Relaxed surfaces of YZr4O9 (P1)

Miller indices refer to the conventional cell with roughly a = 5.3 Å, b = 6.2 Å, c = 6.4 Å, alpha = 80.7°, beta = 68.9°, gamma = 67.6°. A slab's termination, or an adsorbate's site, needn't be the most stable one. Unless it was free, the lattice is the bulk crystal's, which may come from another functional.

A (10-1) slab (36 O, 4 Y and 16 Zr atoms, net moment 1.9 μB), relaxed in r2SCAN with the first 28 atoms held:
56
Lattice="6.1442 0 0 3.0221 8.9529 0 0 0 26.5755" pbc="T T F"
O 6.04 7.359 10.775
O 0.414 0.074 10.854
O 3.309 1.739 11.049
O 3.436 5.313 11.088
Zr 8.387 7.226 11.575
Zr 5.362 1.669 11.673
Y 2.019 3.632 11.789
O 5.88 3.667 11.752
Zr 5.347 5.685 11.917
Zr 5.371 8.894 12.077
O 7.439 5.712 12.617
O 7.528 8.849 12.559
O 1.174 1.666 12.675
O 3.989 7.272 12.666
O 5.013 2.042 13.9
O 2.41 3.711 13.979
O 5.304 5.375 14.174
O 5.431 8.949 14.213
Zr 1.216 1.909 14.7
Zr 7.358 5.305 14.799
Y 4.015 7.269 14.914
O 7.875 7.303 14.877
Zr 4.321 0.369 15.042
Zr 4.344 3.577 15.202
O 0.269 0.396 15.742
O 6.501 3.532 15.684
O 2.962 1.955 15.791
O 3.169 5.303 15.801
O 7.282 5.4 7.714
O 4.15 3.635 7.902
O 1.484 1.657 8.067
O 4.385 7.104 8.114
O 3.948 0.017 8.338
Zr 6.436 3.569 8.423
Y 0.086 0.026 8.649
Zr 6.355 6.921 8.662
Zr 3.333 2.006 8.849
Zr 3.464 5.317 8.959
O 5.427 2.037 9.541
O 2.131 3.696 9.55
O 5.473 5.185 9.579
O 8.339 6.977 9.557
O 6.788 5.777 16.814
O 4.178 0.03 17.15
O 4.449 7.306 17.088
O 4.438 3.597 17.351
Zr 0.235 0.007 17.907
Zr 6.418 4.036 17.855
Zr 3.459 5.54 17.904
O 0.715 1.981 17.964
Y 2.985 1.904 18.081
Zr 6.335 7.37 18.198
O 2.184 4.085 18.611
O 8.406 7.084 18.643
O 5.316 5.556 18.916
O 5.142 8.897 18.919

A (10-1) slab (36 O, 4 Y and 16 Zr atoms, net moment 2 μB), relaxed in r2SCAN with the first 22 atoms held:
56
Lattice="6.1442 0 0 3.0221 8.9529 0 0 0 27.7216" pbc="T T F"
Y 2.019 3.632 11.711
O 5.88 3.667 11.674
Zr 5.347 5.685 11.839
Zr 5.371 8.894 11.998
O 7.439 5.712 12.538
O 7.528 8.849 12.48
O 1.174 1.666 12.597
O 3.989 7.272 12.588
O 5.013 2.042 13.822
O 2.41 3.711 13.9
O 5.304 5.375 14.095
O 5.431 8.949 14.134
Zr 1.216 1.909 14.622
Zr 7.358 5.305 14.72
Y 4.015 7.269 14.836
O 7.875 7.303 14.799
Zr 4.321 0.369 14.964
Zr 4.344 3.577 15.123
O 6.501 3.532 15.606
O 0.269 0.396 15.663
O 2.962 1.955 15.713
O 3.169 5.303 15.722
O 7.117 5.377 7.524
O 1.468 1.693 7.918
O 4.375 7.111 8.075
O 6.971 8.936 8.245
Zr 6.422 3.56 8.277
Y 0.073 0.053 8.513
Zr 6.354 6.92 8.559
Zr 3.311 1.975 8.762
Zr 3.515 5.332 8.954
O 2.168 3.71 9.427
O 5.432 2.071 9.473
O 5.481 5.149 9.513
O 8.308 6.927 9.462
O 0.411 0.044 10.719
O 6.082 7.367 10.717
O 3.297 1.725 10.965
O 3.429 5.328 11.045
Zr 5.38 1.668 11.546
Zr 8.378 7.227 11.49
O 6.854 5.726 16.743
O 7.088 8.9 16.934
O 4.507 7.241 16.968
O 4.481 3.555 17.177
O 0.905 2.03 17.732
Zr 6.481 4 17.785
Zr 3.436 5.579 17.84
Zr 0.09 0.155 18.042
Y 3.115 1.837 18.127
Zr 6.252 7.354 18.107
O 8.39 7.109 18.547
O 2.231 4.113 18.58
O 5.304 5.513 18.822
O 5.082 8.843 18.884
O 4.937 1.057 19.115

A (110) slab (27 O, 3 Y and 12 Zr atoms, net moment 3 μB), relaxed in r2SCAN with the first 14 atoms held:
42
Lattice="6.2517 0 0 0.8491 6.2833 0 0 0 27.512" pbc="T T F"
O 4.392 1.529 12.026
O 6.69 5.008 12.175
Zr 5.939 2.922 12.257
O 1.795 2.58 12.416
O 2.466 0.141 13.16
Zr 2.34 4.484 13.175
O 4.54 4.082 13.631
Y 5.569 6.259 13.669
O 5.956 1.902 14.213
Zr 1.668 1.369 14.58
O 1.329 5.676 14.634
O 2.415 3.264 15.017
O 3.756 0.982 15.404
Zr 4.506 3.001 15.486
O 4.006 5.649 7.358
O 5.002 2.72 7.854
Zr 4.103 0.826 8.113
O 6.114 0.445 8.382
O 1.475 4.168 8.738
Y 3.723 4.205 8.944
Zr 0.473 2.39 8.958
O 2.659 1.91 9.227
O 4.936 6.114 9.903
Zr 6.987 5.482 10.111
O 5.687 3.609 10.26
O 0.538 1.225 10.734
O 2.735 5.19 10.923
Zr 2.636 0.898 11.141
O 6.255 3.627 16.412
O 1.456 0.786 16.618
Zr 1.512 4.936 16.6
O 3.658 4.737 16.871
O 4.416 2.25 17.445
Zr 3.358 0.455 17.603
O 6.351 6.252 17.981
Y 0.383 2.123 18.141
Zr 3.483 3.539 18.733
O 1.541 4.247 18.79
O 2.441 1.73 18.95
O 4.182 5.49 19.317
O 5.361 3.184 19.731
Zr 6.117 5.044 19.656

A (1-11) slab (36 O, 4 Y and 16 Zr atoms, net moment 1.9 μB), relaxed in r2SCAN with the first 23 atoms held:
56
Lattice="6.544 0 0 3.2565 8.868 0 0 0 26.8636" pbc="T T F"
O 3.939 6.766 11.367
O 3.866 3.445 11.505
O 0.699 1.75 11.805
O 7.289 4.862 11.803
Zr 5.113 5.134 12.153
Zr 1.988 3.282 12.285
Zr 4.73 8.607 12.301
Y 5.092 1.724 12.456
Zr 8.26 6.684 12.582
O 2.963 1.344 12.981
O 6.032 6.873 13.016
O 9.24 8.523 12.951
O 3.134 5.243 13.289
O 5.474 3.679 13.574
O 1.592 3.204 14.329
O 4.776 8.75 14.468
O 4.943 1.3 14.765
O 8.153 7.055 14.767
Zr 2.766 1.572 15.116
Zr 9.442 8.588 15.247
Zr 2.384 5.045 15.263
Y 6.002 7.03 15.418
Zr 5.914 3.121 15.545
O 3.469 1.558 8.346
O 6.133 7.026 8.444
O 6.083 3.052 8.698
O 3.118 5.207 8.766
O 9.569 8.489 8.792
Zr 7.236 8.638 9.222
Zr 4.261 6.837 9.315
Zr 4.008 3.221 9.351
Y 7.388 5.069 9.449
Zr 6.992 1.508 9.618
O 1.886 3.09 9.993
O 5.298 5.061 10.125
O 5.021 1.324 10.343
O 5.361 8.851 10.3
O 7.779 7.17 10.616
O 3.86 6.651 15.901
O 3.685 3.291 15.975
O 6.92 4.948 15.993
O 0.699 1.619 16.28
O 3.211 0.081 16.489
O 9.023 8.503 17.317
O 2.558 5.147 17.48
O 5.746 3.377 17.638
O 5.751 6.587 17.725
Zr 3.713 6.903 18.033
Zr 7.124 5.041 18.199
Zr 6.708 1.501 18.304
Y 3.643 3.357 18.367
Zr 6.918 8.454 18.41
O 1.446 3.043 18.837
O 4.744 8.806 18.813
O 4.645 1.319 18.99
O 7.948 6.844 19.049

A (120) slab (36 O, 4 Y and 16 Zr atoms, net moment 1.8 μB), relaxed in r2SCAN with the first 28 atoms held:
56
Lattice="6.2517 0 0 2.7072 9.4481 0 0 0 25.9013" pbc="T T F"
O 4.832 5.959 10.56
O 7.709 7.671 10.777
O 2.24 0.27 10.894
O 4.95 1.85 10.977
Y 3.711 7.759 11.305
Zr 0.79 1.835 11.514
Zr 6.91 9.416 11.467
Zr 4.081 4.148 11.599
Zr 6.733 5.958 11.689
O 6.189 3.919 11.898
O 2.534 2.807 12.04
O 2.682 5.812 12.279
O 0.04 0.007 12.376
O 5.723 7.69 12.431
O 3.983 0.39 13.471
O 0.608 2.102 13.687
O 4.098 4.15 13.805
O 6.808 5.729 13.887
Y 2.862 2.191 14.215
Zr 6.061 3.847 14.377
Zr 2.648 5.714 14.424
Zr 5.939 8.028 14.509
Zr 5.884 0.389 14.6
O 8.047 7.798 14.809
O 4.392 6.686 14.95
O 1.833 0.244 15.189
O 4.874 2.121 15.341
O 1.898 3.886 15.287
O 3.037 1.988 7.711
O 2.911 5.796 7.779
O 5.763 3.916 7.889
O 6.068 7.068 7.86
Y 1.773 3.82 8.324
Zr 4.838 5.609 8.512
Zr 2.178 0.391 8.717
Zr 7.893 7.234 8.717
Zr 4.807 2.13 8.795
O 4.265 0.038 9.072
O 3.534 8.153 9.117
O 0.831 1.954 9.391
O 3.74 3.818 9.541
O 7.338 5.457 9.674
O 5.837 4.283 16.386
O 2.582 5.951 16.525
O 5.887 0.221 16.775
O 5.944 8.03 16.78
Y 4.779 6.082 17.226
Zr 7.973 7.645 17.173
Zr 1.761 0.141 17.264
Zr 4.926 2.394 17.345
Zr 1.591 4.246 17.403
O 3.373 1.186 17.793
O 6.935 2.412 17.917
O 3.622 3.952 17.883
O 3.596 7.885 18.118
O 6.972 5.926 18.188
